Relaxed structures: Pnma GdAlO3(001) on Cc Cu2SnS3(010)

2 cells of GdAlO3(001) on 2 of Cu2SnS3(010), with [010] along [101]; the film is strained by +3.2% and +2.5% in the plane and −1.8% along its normal. The learned potential PET-MAD placed the film on the substrate, for up to three pairs of terminations. DFT then relaxed up to 6 Å on each side of the interface, with the rest of the substrate held and the rest of the film rigid, and the same atoms of each slab alone.

The interface (28 Al, 32 Cu, 28 Gd, 84 O, 48 S and 16 Sn atoms), relaxed in r2SCAN+rVV10:
236
Lattice="-4.3878 6.2501 0 -8.8374 -6.2501 0 0 0 53.76" pbc="T T F"
S -10.974 -0.594 6.9
S -4.362 -0.594 6.9
S -8.677 -3.862 6.957
S -6.452 2.388 6.957
Cu -8.486 -5.966 7.632
Sn -10.728 -2.849 7.578
Sn -4.116 -2.849 7.578
Cu -6.261 0.284 7.632
Cu -7.728 -3.109 8.903
S -7.777 -0.799 8.871
S -1.165 -0.799 8.871
Cu -9.973 -0.039 8.896
Cu -3.36 -0.039 8.896
Cu -5.503 3.141 8.903
S -9.98 2.287 9.101
S -3.368 2.287 9.101
S -8.857 -3.797 10.824
Sn -13.149 -0.056 10.781
Sn -6.536 -0.056 10.781
S -6.633 2.453 10.824
Cu -11.063 -3.06 10.879
Cu -4.45 -3.06 10.879
S -10.859 -0.774 10.888
S -4.247 -0.774 10.888
Cu -9.942 0.071 12.785
Cu -3.33 0.071 12.785
S -9.742 2.352 12.823
S -3.13 2.352 12.823
Sn -7.642 -3.162 12.919
S -7.745 -0.661 12.884
S -1.133 -0.66 12.884
Sn -5.417 3.088 12.919
S -11.055 -0.787 14.587
S -4.442 -0.787 14.587
Cu -8.784 -6.192 14.731
Cu -10.978 -3.067 14.701
Cu -4.365 -3.067 14.701
Cu -6.559 0.058 14.731
S -8.861 -3.912 14.845
S -6.636 2.338 14.845
S -5.551 -3.786 16.548
Sn -9.836 -0.037 16.513
Sn -3.223 -0.037 16.513
S -3.326 2.465 16.548
Cu -7.748 -3.054 16.647
S -7.548 -0.773 16.61
Cu -5.523 3.196 16.647
S -5.324 5.477 16.61
Cu -8.861 -6.179 18.518
Cu -6.636 0.071 18.518
S -8.661 -3.898 18.556
S -11.052 -0.66 18.617
S -4.439 -0.661 18.617
S -6.436 2.352 18.556
Sn -10.948 -3.162 18.652
Sn -8.724 3.088 18.652
S -7.748 -0.787 20.32
S -1.136 -0.787 20.32
Cu -7.671 -3.067 20.434
Cu -5.447 3.183 20.434
Cu -9.865 0.058 20.464
Cu -3.253 0.058 20.464
S -5.554 -3.912 20.578
S -3.33 2.338 20.578
Sn -13.142 -0.037 22.246
Sn -6.53 -0.037 22.246
S -8.858 -3.785 22.281
S -10.855 -0.773 22.342
S -4.242 -0.773 22.342
S -6.633 2.465 22.281
Cu -11.054 -3.054 22.38
Cu -4.442 -3.054 22.38
Cu -9.937 0.091 24.24
Cu -3.305 0.057 24.244
S -7.768 -0.663 24.332
S -3.122 2.326 24.267
S -9.716 2.353 24.293
Sn -7.618 -3.171 24.384
S -1.131 -0.657 24.356
Sn -5.403 3.088 24.385
S -11.108 -0.804 26.003
S -4.486 -0.82 26.007
Cu -10.922 -3.059 26.075
Cu -6.536 0.145 26.083
Cu -8.796 -6.142 26.199
Cu -4.362 -3.083 26.187
S -8.831 -3.876 26.328
S -6.618 2.391 26.331
Sn -9.798 0.047 27.784
Sn -3.277 0.183 27.782
Cu -7.587 -2.947 27.968
S -7.497 -0.647 28.025
Cu -5.311 3.237 27.965
S -5.458 -3.812 28.108
S -1.048 -0.71 28.079
S -3.111 2.575 28.051
O -10.316 -0.456 29.713
O -3.915 -0.148 29.712
O -8.295 -3.251 29.882
O -5.864 2.704 29.88
O -8.237 -5.787 30.709
Gd -6.408 -4.412 30.671
O -3.83 -2.629 30.715
Gd -8.224 -1.149 30.71
Gd -3.866 2.062 30.715
Gd -6.312 4.881 30.658
Al -9.381 -4.245 30.9
Al -11.582 -1.103 30.889
Al -4.953 -1.122 30.89
Al -7.163 2.018 30.899
O -10.712 -2.812 31.107
O -6.267 0.272 31.1
O -6.221 -2.297 31.676
O -1.798 0.829 31.666
O -8.688 1.227 31.664
O -4.272 4.344 31.674
O -3.997 -0.648 32.346
O -10.815 -0.352 32.345
O -8.441 -3.819 32.413
O -6.441 2.753 32.414
O -8.379 -1.204 32.984
O -3.969 1.938 32.99
Gd -8.57 -6.013 33.2
Gd -4.157 -2.874 33.199
Al -7.231 -2.71 33.328
Al -9.396 0.409 33.303
Al -2.802 0.433 33.3
Al -4.998 3.529 33.332
Gd -10.28 -2.532 33.427
Gd -5.86 0.59 33.426
O -6.026 -4.203 33.635
O -1.611 -1.079 33.634
O -6.077 -1.56 34.344
O -7.948 1.103 34.34
O -1.662 1.568 34.346
O -3.532 4.236 34.337
O -10.128 -0.48 34.842
O -3.884 0.04 34.839
O -8.296 -3.078 34.863
O -5.702 2.65 34.868
O -8.206 -5.754 35.466
O -3.788 -2.629 35.466
Gd -8.053 -0.966 35.783
Gd -3.635 2.159 35.783
Gd -6.369 -4.439 35.94
Al -9.422 -4.265 35.861
Gd -1.951 -1.313 35.94
Al -11.615 -1.139 35.862
Al -5.003 -1.14 35.861
Al -7.197 1.986 35.862
O -10.636 -2.774 36.256
O -6.217 0.351 36.256
O -6.12 -2.312 36.926
O -1.701 0.813 36.926
O -8.711 1.317 36.907
O -4.293 4.442 36.907
O -8.329 -3.875 37.357
O -3.911 -0.75 37.357
O -10.919 -0.245 37.377
O -6.5 2.88 37.377
O -8.427 -1.212 38.026
O -4.008 1.913 38.026
Gd -8.577 -6.002 38.342
Gd -4.159 -2.877 38.342
Al -7.212 -2.702 38.421
Al -9.406 0.424 38.423
Al -2.793 0.423 38.421
Al -4.987 3.549 38.423
Gd -10.261 -2.528 38.499
Gd -5.843 0.597 38.499
O -5.996 -4.191 38.816
O -1.577 -1.066 38.816
O -6.094 -1.528 39.484
O -7.889 1.093 39.466
O -1.675 1.597 39.484
O -3.47 4.218 39.466
O -8.302 -3.091 39.918
O -10.101 -0.47 39.936
O -3.884 0.034 39.918
O -5.682 2.655 39.936
O -8.206 -5.754 40.585
O -3.788 -2.629 40.585
Gd -8.053 -0.966 40.902
Gd -3.635 2.159 40.902
Al -9.422 -4.265 40.98
Al -11.615 -1.139 40.981
Al -5.003 -1.14 40.98
Al -7.197 1.986 40.981
Gd -6.369 -4.439 41.059
Gd -1.951 -1.313 41.059
O -10.636 -2.774 41.375
O -6.217 0.351 41.375
O -6.115 -2.362 41.979
O -1.696 0.763 41.979
O -8.722 1.348 41.975
O -4.303 4.473 41.975
O -8.306 -3.899 42.486
O -3.888 -0.774 42.486
O -10.9 -0.205 42.494
O -6.482 2.92 42.494
O -8.431 -1.225 43.106
O -4.012 1.9 43.106
Gd -8.566 -5.996 43.403
Gd -4.147 -2.871 43.403
Al -7.21 -2.705 43.521
Al -9.412 0.429 43.519
Al -2.791 0.42 43.521
Al -4.994 3.554 43.519
Gd -10.24 -2.503 43.643
Gd -5.821 0.622 43.643
O -5.98 -4.166 43.954
O -1.561 -1.041 43.954
O -6.052 -1.522 44.406
O -7.912 1.125 44.405
O -1.633 1.603 44.406
O -3.493 4.25 44.405
O -8.291 -3.092 45.095
O -10.139 -0.466 45.098
O -3.872 0.033 45.095
O -5.72 2.659 45.098
O -8.126 -5.681 45.81
O -3.707 -2.556 45.81
Al -9.542 -4.312 45.937
Al -11.701 -1.237 45.937
Al -5.123 -1.187 45.937
Al -7.282 1.888 45.937
Gd -8.026 -0.935 46.103
Gd -3.607 2.19 46.103
Gd -6.165 -4.29 46.153
Gd -1.746 -1.165 46.153
O -10.585 -2.749 46.266
O -6.166 0.376 46.266
O -6.277 -2.225 46.91
O -1.859 0.9 46.91
O -8.649 1.154 46.91
O -4.23 4.279 46.91

The strained slab of Pnma GdAlO3(001) alone (28 Al, 28 Gd and 84 O atoms), relaxed in r2SCAN+rVV10:
140
Lattice="-4.3878 6.2501 0 -8.8374 -6.2501 0 0 0 30.24" pbc="T T F"
O -8.129 -3.184 6.573
O -10.164 -0.29 6.572
O -3.71 -0.059 6.573
O -5.746 2.835 6.572
O -8.254 -5.778 7.265
O -3.836 -2.653 7.265
Gd -6.361 -4.443 7.41
Gd -1.942 -1.318 7.41
Gd -8.245 -1.1 7.361
Gd -3.827 2.025 7.361
Al -9.276 -4.193 7.565
Al -4.858 -1.068 7.565
Al -11.499 -1.028 7.564
Al -7.08 2.097 7.564
O -10.674 -2.816 7.676
O -6.256 0.309 7.676
O -6.116 -2.259 8.428
O -1.697 0.866 8.428
O -8.618 1.309 8.425
O -4.199 4.434 8.425
O -8.358 -3.829 9.086
O -3.939 -0.704 9.086
O -10.845 -0.283 9.086
O -6.426 2.842 9.086
O -8.395 -1.203 9.603
O -3.976 1.922 9.603
Gd -8.569 -6.002 9.889
Gd -4.15 -2.877 9.889
Al -7.196 -2.682 10.005
Al -9.379 0.43 10.008
Al -2.777 0.443 10.005
Al -4.96 3.555 10.008
Gd -10.274 -2.53 10.106
Gd -5.856 0.595 10.106
O -6.003 -4.186 10.364
O -1.584 -1.061 10.364
O -7.921 1.088 11.049
O -3.502 4.213 11.049
O -6.087 -1.525 11.055
O -1.668 1.6 11.055
O -8.299 -3.055 11.535
O -10.1 -0.486 11.539
O -3.88 0.07 11.535
O -5.681 2.639 11.539
O -8.19 -5.742 12.167
O -3.772 -2.617 12.167
Gd -8.037 -0.953 12.484
Gd -3.618 2.171 12.484
Gd -6.353 -4.426 12.641
Al -9.405 -4.252 12.562
Gd -1.934 -1.301 12.641
Al -11.599 -1.127 12.562
Al -4.987 -1.127 12.562
Al -7.18 1.998 12.562
O -10.62 -2.762 12.957
O -6.201 0.363 12.957
O -6.104 -2.3 13.626
O -1.685 0.825 13.626
O -8.695 1.329 13.607
O -4.277 4.454 13.607
O -8.313 -3.863 14.058
O -3.894 -0.737 14.058
O -10.903 -0.232 14.077
O -6.484 2.893 14.077
O -8.411 -1.2 14.727
O -3.992 1.925 14.727
Gd -8.561 -5.989 15.043
Gd -4.142 -2.864 15.043
Al -7.195 -2.689 15.122
Al -9.389 0.436 15.123
Al -2.777 0.436 15.122
Al -4.971 3.561 15.123
Gd -10.245 -2.516 15.2
Gd -5.826 0.609 15.2
O -5.979 -4.179 15.517
O -1.561 -1.054 15.517
O -6.077 -1.515 16.185
O -7.872 1.105 16.166
O -1.659 1.609 16.185
O -3.454 4.23 16.166
O -8.286 -3.079 16.619
O -10.084 -0.457 16.637
O -3.867 0.046 16.619
O -5.666 2.668 16.637
O -8.19 -5.742 17.286
O -3.772 -2.617 17.286
Gd -8.037 -0.953 17.603
Gd -3.618 2.171 17.603
Al -9.405 -4.252 17.681
Al -11.599 -1.127 17.681
Al -4.987 -1.127 17.681
Al -7.18 1.998 17.681
Gd -6.353 -4.426 17.759
Gd -1.934 -1.301 17.759
O -10.62 -2.762 18.076
O -6.201 0.363 18.076
O -6.099 -2.35 18.68
O -1.68 0.775 18.68
O -8.706 1.36 18.676
O -4.287 4.486 18.676
O -8.29 -3.887 19.187
O -3.871 -0.762 19.187
O -10.884 -0.193 19.194
O -6.465 2.932 19.194
O -8.415 -1.213 19.807
O -3.996 1.912 19.807
Gd -8.55 -5.984 20.104
Gd -4.131 -2.859 20.104
Al -7.194 -2.693 20.222
Al -9.396 0.441 20.22
Al -2.775 0.432 20.222
Al -4.977 3.566 20.22
Gd -10.223 -2.491 20.344
Gd -5.805 0.634 20.344
O -5.964 -4.154 20.655
O -1.545 -1.029 20.655
O -6.035 -1.51 21.107
O -7.895 1.137 21.106
O -1.617 1.615 21.107
O -3.477 4.262 21.106
O -8.275 -3.079 21.796
O -10.123 -0.454 21.799
O -3.856 0.046 21.796
O -5.704 2.672 21.799
O -8.11 -5.669 22.511
O -3.691 -2.544 22.511
Al -9.526 -4.3 22.638
Al -11.685 -1.225 22.637
Al -5.107 -1.175 22.638
Al -7.266 1.9 22.637
Gd -8.009 -0.922 22.803
Gd -3.591 2.203 22.803
Gd -6.149 -4.278 22.853
Gd -1.73 -1.153 22.853
O -10.568 -2.736 22.966
O -6.15 0.389 22.966
O -6.261 -2.213 23.611
O -1.842 0.912 23.611
O -8.633 1.166 23.611
O -4.214 4.291 23.611

The interface (28 Al, 32 Cu, 28 Gd, 84 O, 48 S and 16 Sn atoms), relaxed in r2SCAN+rVV10:
236
Lattice="-4.3878 6.2501 0 -8.8374 -6.2501 0 0 0 56" pbc="T T F"
S -7.597 -0.4 7.228
S -0.985 -0.4 7.228
Cu -9.453 -0.398 8.213
Cu -2.84 -0.398 8.213
Sn -8.854 -6.187 9.308
Sn -6.629 0.063 9.308
S -8.769 -3.705 9.46
S -6.544 2.545 9.46
S -10.976 -0.795 9.627
S -4.363 -0.795 9.627
Cu -10.746 -2.948 10.116
Cu -8.521 3.302 10.116
S -7.689 -0.648 11.524
S -1.076 -0.648 11.524
Cu -9.883 -0.013 11.48
Cu -3.27 -0.013 11.48
Sn -7.655 -3.153 11.586
S -9.787 2.267 11.568
S -3.174 2.267 11.568
Sn -5.431 3.097 11.586
S -11.055 -0.787 13.268
S -4.442 -0.787 13.268
Cu -8.784 -6.192 13.412
Cu -10.978 -3.067 13.383
Cu -4.365 -3.067 13.383
Cu -6.559 0.058 13.412
S -8.861 -3.912 13.527
S -6.636 2.338 13.527
S -5.551 -3.786 15.229
Sn -9.836 -0.037 15.194
Sn -3.223 -0.037 15.194
S -3.326 2.465 15.229
Cu -7.748 -3.054 15.329
S -7.548 -0.773 15.291
Cu -5.523 3.196 15.329
S -5.324 5.477 15.291
Cu -8.861 -6.179 17.199
S -8.661 -3.898 17.237
Cu -6.636 0.071 17.199
S -6.436 2.352 17.237
Sn -10.948 -3.162 17.333
S -11.052 -0.66 17.298
S -4.439 -0.661 17.298
Sn -8.724 3.088 17.333
S -7.748 -0.787 19.001
S -1.136 -0.787 19.001
Cu -7.671 -3.067 19.115
Cu -9.865 0.058 19.145
Cu -3.253 0.058 19.145
Cu -5.447 3.183 19.115
S -5.554 -3.912 19.259
S -3.33 2.338 19.259
Sn -13.142 -0.037 20.927
Sn -6.53 -0.037 20.927
S -8.858 -3.785 20.962
S -10.855 -0.773 21.023
S -4.242 -0.773 21.023
S -6.633 2.465 20.962
Cu -11.054 -3.054 21.061
Cu -4.442 -3.054 21.061
Cu -9.942 0.071 22.932
Cu -3.33 0.071 22.932
S -7.745 -0.661 23.031
S -1.133 -0.66 23.031
S -9.742 2.352 22.97
S -3.13 2.352 22.97
Sn -7.642 -3.162 23.066
Sn -5.417 3.088 23.066
S -11.055 -0.787 24.734
S -4.442 -0.787 24.734
Cu -10.978 -3.067 24.848
Cu -4.365 -3.067 24.848
Cu -8.784 -6.192 24.878
Cu -6.559 0.058 24.878
S -8.846 -3.914 25.008
S -6.611 2.351 25.002
Sn -9.828 0.088 26.596
Sn -3.262 0.079 26.636
Cu -5.213 3.15 26.635
S -7.646 -0.939 26.652
S -5.405 5.446 26.711
Cu -7.536 -3.264 26.76
S -9.713 2.478 26.872
S -3.076 2.476 26.868
Cu -8.868 -5.466 27.825
Cu -6.619 0.512 27.851
S -11.35 -0.833 28.404
S -4.622 -0.837 28.609
S -6.134 2.478 28.648
S -8.352 -3.644 28.947
Sn -10.576 -2.869 29.507
Sn -8.236 3.239 29.489
Cu -11.807 0.727 29.85
Cu -5.234 0.811 29.905
S -9.82 1.778 30.542
S -3.35 2.014 30.613
O -9.986 -2.331 31.482
O -7.618 3.642 31.49
O -12.024 0.385 31.751
O -5.701 0.736 31.777
Gd -7.983 -3.591 32.224
O -5.716 -1.849 32.394
Gd -5.544 2.907 32.493
Gd -3.828 -0.499 32.591
Gd -9.999 -0.261 32.594
O -1.029 1.399 32.56
Al -9.005 2.817 32.611
Al -2.311 2.806 32.635
Al -6.753 -0.296 32.792
Al -4.497 6.017 32.798
O -3.673 4.255 32.9
O -8.062 1.101 32.989
O -8.009 -1.507 33.501
O -1.68 -1.021 33.471
O -6.135 -4.163 33.591
O -3.529 1.618 33.607
O -3.846 -2.582 34.085
O -10.28 -2.893 34.157
O -5.732 0.039 34.249
O -12.647 0.389 34.323
O -5.786 2.722 34.718
O -10.157 -0.346 34.827
Gd -1.521 1.141 35.022
Gd -5.959 -2.13 35.052
Al -9.025 -1.899 35.131
Al -6.778 4.37 35.126
Al -11.233 1.228 35.171
Al -4.584 1.231 35.159
Gd -7.668 1.412 35.268
Gd -3.225 4.529 35.261
O -7.872 -3.4 35.508
O -3.364 -0.259 35.502
O -7.871 -0.741 36.176
O -9.748 1.94 36.185
O -3.48 2.391 36.206
O -5.324 4.999 36.183
O -7.514 3.44 36.639
O -10.105 -2.27 36.672
O -11.903 0.343 36.729
O -5.686 0.877 36.68
O -5.584 -1.813 37.307
O -1.165 1.312 37.307
Gd -9.85 -0.15 37.624
Gd -5.431 2.975 37.624
Al -6.799 -0.324 37.702
Al -8.993 2.802 37.703
Al -2.381 2.802 37.702
Al -4.574 5.927 37.703
Gd -8.166 -3.623 37.781
Gd -3.747 -0.497 37.781
O -8.014 1.167 38.097
O -3.595 4.292 38.097
O -6.12 -4.117 38.748
O -1.701 -0.992 38.748
O -7.916 -1.496 38.767
O -3.498 1.629 38.767
O -8.328 -5.679 39.218
O -10.126 -3.059 39.199
O -3.909 -2.554 39.218
O -5.707 0.066 39.199
O -10.223 -0.396 39.867
O -5.805 2.729 39.867
Gd -5.955 -2.06 40.183
Gd -1.536 1.065 40.183
Al -9.008 -1.886 40.262
Al -11.202 1.24 40.264
Al -4.589 1.24 40.262
Gd -7.639 1.413 40.34
Al -6.783 4.365 40.264
Gd -3.22 4.538 40.34
O -7.792 -3.375 40.658
O -3.373 -0.25 40.658
O -7.89 -0.712 41.325
O -9.685 1.909 41.307
O -3.471 2.413 41.325
O -5.266 5.034 41.307
O -10.099 -2.275 41.759
O -11.897 0.347 41.777
O -5.68 0.85 41.759
O -7.478 3.472 41.777
O -5.584 -1.813 42.426
O -1.165 1.312 42.426
Gd -9.85 -0.15 42.743
Gd -5.431 2.975 42.743
Al -6.799 -0.324 42.821
Al -8.993 2.802 42.822
Al -2.381 2.802 42.821
Al -4.574 5.927 42.822
Gd -8.166 -3.623 42.9
Gd -3.747 -0.497 42.9
O -8.014 1.167 43.216
O -3.595 4.292 43.216
O -6.131 -4.086 43.816
O -7.911 -1.546 43.82
O -1.712 -0.961 43.816
O -3.493 1.579 43.82
O -8.309 -5.639 44.335
O -10.103 -3.083 44.327
O -3.89 -2.514 44.335
O -5.684 0.042 44.327
O -10.227 -0.409 44.947
O -5.809 2.716 44.947
Gd -5.943 -2.055 45.245
Gd -1.525 1.07 45.245
Al -9.006 -1.889 45.362
Al -11.209 1.245 45.361
Al -4.588 1.236 45.362
Al -6.79 4.37 45.361
Gd -12.036 -1.687 45.485
Gd -7.617 1.438 45.485
O -7.776 -3.35 45.795
O -3.357 -0.225 45.795
O -7.848 -0.706 46.247
O -9.708 1.941 46.246
O -3.429 2.419 46.247
O -5.289 5.066 46.246
O -10.087 -2.276 46.936
O -11.935 0.35 46.939
O -5.668 0.849 46.936
O -7.516 3.475 46.939
O -5.504 -1.74 47.651
O -1.085 1.385 47.651
Al -6.92 -0.371 47.778
Al -9.079 2.704 47.778
Al -2.501 2.754 47.778
Al -4.66 5.829 47.778
Gd -9.822 -0.119 47.944
Gd -5.403 3.006 47.944
Gd -7.961 -3.474 47.994
Gd -3.543 -0.349 47.994
O -7.962 1.192 48.107
O -3.543 4.317 48.107
O -6.058 -4.28 48.751
O -8.074 -1.409 48.751
O -1.639 -1.155 48.751
O -3.655 1.716 48.751

The interface (28 Al, 32 Cu, 28 Gd, 84 O, 48 S and 16 Sn atoms), relaxed in r2SCAN+rVV10:
236
Lattice="-4.3878 6.2501 0 -8.8374 -6.2501 0 0 0 53.76" pbc="T T F"
S -8.677 -3.862 6.718
S -10.974 -0.594 6.661
S -4.362 -0.594 6.661
S -6.452 2.388 6.718
Sn -10.728 -2.849 7.338
Sn -4.116 -2.849 7.338
Cu -8.486 -5.966 7.393
Cu -6.261 0.284 7.393
S -7.777 -0.799 8.632
S -1.165 -0.799 8.632
Cu -7.728 -3.109 8.664
Cu -9.973 -0.039 8.657
Cu -3.36 -0.039 8.657
Cu -5.503 3.141 8.664
S -9.98 2.287 8.861
S -3.368 2.287 8.861
Sn -13.149 -0.056 10.542
Sn -6.536 -0.056 10.542
S -8.857 -3.797 10.585
Cu -11.063 -3.06 10.64
Cu -4.45 -3.06 10.64
S -10.859 -0.774 10.649
S -4.247 -0.774 10.649
S -6.633 2.453 10.585
Cu -9.942 0.071 12.546
Cu -3.33 0.071 12.546
S -7.745 -0.661 12.645
S -1.133 -0.66 12.645
S -9.742 2.352 12.584
S -3.13 2.352 12.584
Sn -7.642 -3.162 12.68
Sn -5.417 3.088 12.68
S -11.055 -0.787 14.348
S -4.442 -0.787 14.348
Cu -8.784 -6.192 14.492
Cu -10.978 -3.067 14.462
Cu -4.365 -3.067 14.462
Cu -6.559 0.058 14.492
S -8.861 -3.912 14.606
S -6.636 2.338 14.606
S -5.551 -3.786 16.309
Sn -9.836 -0.037 16.274
Sn -3.223 -0.037 16.274
S -3.326 2.465 16.309
Cu -7.748 -3.054 16.408
S -7.548 -0.773 16.37
Cu -5.523 3.196 16.408
S -5.324 5.477 16.37
Cu -8.861 -6.179 18.279
S -8.661 -3.898 18.317
Cu -6.636 0.071 18.279
S -6.436 2.352 18.317
Sn -10.948 -3.162 18.413
S -11.052 -0.66 18.378
S -4.439 -0.661 18.378
Sn -8.724 3.088 18.413
S -7.748 -0.787 20.081
S -1.136 -0.787 20.081
Cu -7.671 -3.067 20.195
Cu -9.865 0.058 20.224
Cu -3.253 0.058 20.224
Cu -5.447 3.183 20.195
S -5.554 -3.912 20.339
S -3.33 2.338 20.339
S -8.858 -3.785 22.042
Sn -13.142 -0.037 22.007
Sn -6.53 -0.037 22.007
S -6.633 2.465 22.042
Cu -11.054 -3.054 22.141
Cu -4.442 -3.054 22.141
S -10.855 -0.773 22.103
S -4.242 -0.773 22.103
Cu -9.943 0.07 24.029
Cu -3.333 0.085 24.033
S -9.724 2.338 24.036
S -3.125 2.34 24.014
S -1.162 -0.661 24.072
S -7.753 -0.633 24.128
Sn -7.628 -3.146 24.159
Sn -5.409 3.083 24.161
S -11.125 -0.84 25.775
S -4.459 -0.727 25.811
Cu -8.804 -6.143 25.914
Cu -4.337 -2.976 25.876
Cu -11.021 -3.118 25.951
Cu -6.555 0.09 26.032
S -8.904 -3.904 26.087
S -6.665 2.37 26.099
Cu -7.378 -2.855 27.33
S -1.086 -0.728 27.629
Sn -9.904 0.156 27.58
S -3.369 2.341 27.675
S -5.376 -3.71 27.792
Cu -5.422 3.278 27.755
S -7.682 -0.72 27.903
Sn -3.47 -0.132 28.009
O -10.656 0.117 29.397
O -5.433 3.398 29.683
O -5.803 -1.886 30.033
O -1.473 1.29 29.979
O -5.702 0.788 30.539
O -10.271 -2.422 30.597
Gd -3.369 2.41 30.551
Gd -6.034 -3.98 30.69
Gd -1.382 -0.754 30.712
Gd -7.495 -0.635 30.807
Al -10.995 -0.77 30.881
Al -4.612 -0.839 30.873
Al -6.462 2.486 30.892
Al -9.233 -3.942 30.959
O -3.256 -2.22 31.115
O -7.901 -5.316 31.168
O -7.864 -2.741 31.722
O -3.412 0.385 31.778
O -9.663 -0.072 31.852
O -7.569 1.515 32.113
O -5.211 2.924 32.068
O -12.062 -1.551 32.158
O -5.601 -1.141 32.436
O -10.018 -4.278 32.534
O -5.594 -3.8 32.931
O -1.204 -0.7 33.008
Gd -9.873 -2.123 33.279
Al -8.959 0.833 33.315
Gd -5.403 0.979 33.288
Gd -3.669 -2.469 33.417
Al -6.748 -2.315 33.382
Al -2.352 0.82 33.392
Al -4.527 3.933 33.387
Gd -8.153 -5.602 33.45
O -7.941 -0.822 33.707
O -3.497 2.301 33.804
O -7.88 -3.467 34.407
O -3.482 -0.356 34.411
O -10.422 0.152 34.4
O -6.013 3.295 34.461
O -8.201 1.729 34.804
O -3.769 4.849 34.837
O -5.661 -1.958 34.898
O -1.236 1.158 34.932
O -10.18 -2.394 35.527
O -5.761 0.731 35.527
Gd -5.915 -4.057 35.844
Gd -1.496 -0.932 35.844
Al -8.965 -3.883 35.922
Al -11.159 -0.759 35.923
Al -4.546 -0.758 35.922
Al -6.74 2.366 35.923
Gd -7.598 -0.584 36.001
Gd -3.18 2.541 36.001
O -7.751 -5.374 36.317
O -3.332 -2.249 36.317
O -7.848 -2.711 36.987
O -9.644 -0.09 36.968
O -3.429 0.414 36.987
O -5.226 3.036 36.968
O -10.057 -4.273 37.418
O -11.855 -1.653 37.438
O -5.639 -1.148 37.418
O -7.436 1.472 37.438
O -5.541 -3.81 38.087
O -1.122 -0.685 38.087
Gd -9.809 -2.147 38.403
Gd -5.391 0.979 38.403
Al -6.756 -2.321 38.482
Al -8.95 0.803 38.484
Al -2.338 0.804 38.482
Al -4.531 3.928 38.484
Gd -8.125 -5.62 38.56
Gd -3.707 -2.495 38.56
O -7.972 -0.832 38.877
O -3.554 2.293 38.877
O -7.874 -3.495 39.545
O -3.455 -0.37 39.545
O -10.467 0.135 39.527
O -6.048 3.26 39.527
O -5.666 -1.932 39.979
O -1.247 1.193 39.979
O -8.255 1.697 39.997
O -3.836 4.822 39.997
O -10.18 -2.394 40.646
O -5.761 0.731 40.646
Gd -5.915 -4.057 40.963
Al -8.965 -3.883 41.041
Gd -1.496 -0.932 40.963
Al -11.159 -0.759 41.042
Al -4.546 -0.758 41.041
Al -6.74 2.366 41.042
Gd -7.598 -0.584 41.12
Gd -3.18 2.541 41.12
O -7.751 -5.374 41.436
O -3.332 -2.249 41.436
O -7.878 -2.663 42.07
O -9.665 -0.119 42.093
O -3.459 0.462 42.07
O -5.246 3.006 42.093
O -11.862 -1.718 42.513
O -7.443 1.407 42.513
O -10.059 -4.24 42.61
O -5.641 -1.115 42.61
O -5.583 -3.744 43.1
O -1.165 -0.619 43.1
Gd -8.055 -5.615 43.644
Gd -3.636 -2.49 43.644
Al -6.773 -2.353 43.555
Gd -9.847 -2.136 43.604
Al -8.97 0.818 43.567
Al -2.354 0.772 43.555
Gd -5.429 0.989 43.604
Al -4.552 3.944 43.567
O -7.924 -0.872 44.076
O -3.505 2.253 44.076
O -7.866 -3.535 44.579
O -3.448 -0.41 44.579
O -10.353 0.19 44.67
O -5.935 3.315 44.67
O -8.294 1.911 44.842
O -3.875 5.036 44.842
O -5.598 -1.934 45.425
O -1.179 1.191 45.425
O -10.258 -2.32 45.915
O -5.839 0.805 45.915
Al -8.654 -4.029 46.153
Al -11.563 -1.029 46.179
Al -4.236 -0.904 46.153
Al -7.144 2.096 46.179
Gd -7.595 -0.922 46.282
Gd -10.145 2.015 46.255
Gd -3.176 2.203 46.282
Gd -5.726 5.141 46.255
O -11.996 0.699 46.601
O -7.577 3.824 46.601
O -7.655 -2.936 47.131
O -3.237 0.189 47.131
O -8.307 1.023 47.158
O -3.888 4.148 47.158
